Relaxed crystal structures

Zr2ZnGa2 (Fdd2), relaxed in r2SCAN:
{"group": "Fdd2", "cell": {"a": 9.479, "b": 13.804, "c": 5.461}, "sites": [["Zr", "16b", 0.0781, 0.1986, 0], ["Zn", "8a", 0, 0, 0.1627], ["Ga", "16b", 0.0732, 0.1195, 0.505]]}

Zr2ZnB2 (P-6m2), relaxed in PBE:
{"group": "P-6m2", "cell": {"a": 3.179, "c": 8.235}, "sites": [["Zr", "2h", "1/3", "2/3", 0.2926], ["Zn", "1a", 0, 0, 0], ["B", "1b", 0, 0, 0.5], ["B", "1f", "2/3", "1/3", 0.5]]}

Ti2ZnB2 (P-6m2), relaxed in r2SCAN:
{"group": "P-6m2", "cell": {"a": 2.995, "c": 7.676}, "sites": [["Ti", "2h", "1/3", "2/3", 0.296], ["Zn", "1a", 0, 0, 0], ["B", "1b", 0, 0, 0.5], ["B", "1f", "2/3", "1/3", 0.5]]}

V4FeZnB4 (P4/m), relaxed in r2SCAN:
{"group": "P4/m", "cell": {"a": 5.583, "c": 3.077}, "sites": [["Zn", "1a", 0, 0, 0], ["Fe", "1c", 0.5, 0.5, 0], ["V", "4k", 0.1825, 0.6733, 0.5], ["B", "4j", 0.3962, 0.8841, 0]]}

Cr4ZnSiB4 (Cmmm), relaxed in r2SCAN:
{"group": "Cmmm", "cell": {"a": 2.91, "b": 10.607, "c": 5.876}, "sites": [["Zn", "2a", 0, 0, 0], ["Si", "2d", 0, 0, 0.5], ["Cr", "8n", 0, 0.3567, 0.2557], ["B", "4i", 0, 0.2061, 0], ["B", "4j", 0, 0.2043, 0.5]]}

Cr3MnZnB5 (Cmcm), relaxed in r2SCAN:
{"group": "Cmcm", "cell": {"a": 2.981, "b": 40.057, "c": 2.947}, "sites": [["Mn", "4c", 0, 0.4709, 0.25], ["Zn", "4c", 0, 0.0693, 0.25], ["Cr", "4c", 0, 0.3893, 0.25], ["Cr", "4c", 0, 0.6701, 0.25], ["Cr", "4c", 0, 0.2704, 0.25], ["B", "4c", 0, 0.0113, 0.25], ["B", "4c", 0, 0.1251, 0.25], ["B", "4c", 0, 0.8517, 0.25], ["B", "4c", 0, 0.809, 0.25], ["B", "4c", 0, 0.2148, 0.25]]}

Ti2ZnB2 (Pmmm), relaxed in r2SCAN:
{"group": "Pmmm", "cell": {"a": 3.021, "b": 3.236, "c": 11.456}, "sites": [["Ti", "1f", 0.5, 0.5, 0], ["Ti", "2r", 0, 0.5, 0.2211], ["Ti", "1g", 0, 0.5, 0.5], ["Zn", "2s", 0.5, 0, 0.3598], ["B", "2q", 0, 0, 0.0774], ["B", "2s", 0.5, 0, 0.1544]]}

LiV3Zn2B4 (Pmmm), relaxed in r2SCAN:
{"group": "Pmmm", "cell": {"a": 2.964, "b": 3.041, "c": 11.206}, "sites": [["V", "1f", 0.5, 0.5, 0], ["V", "2r", 0, 0.5, 0.2171], ["Li", "1g", 0, 0.5, 0.5], ["Zn", "2s", 0.5, 0, 0.3606], ["B", "2q", 0, 0, 0.0782], ["B", "2s", 0.5, 0, 0.1588]]}
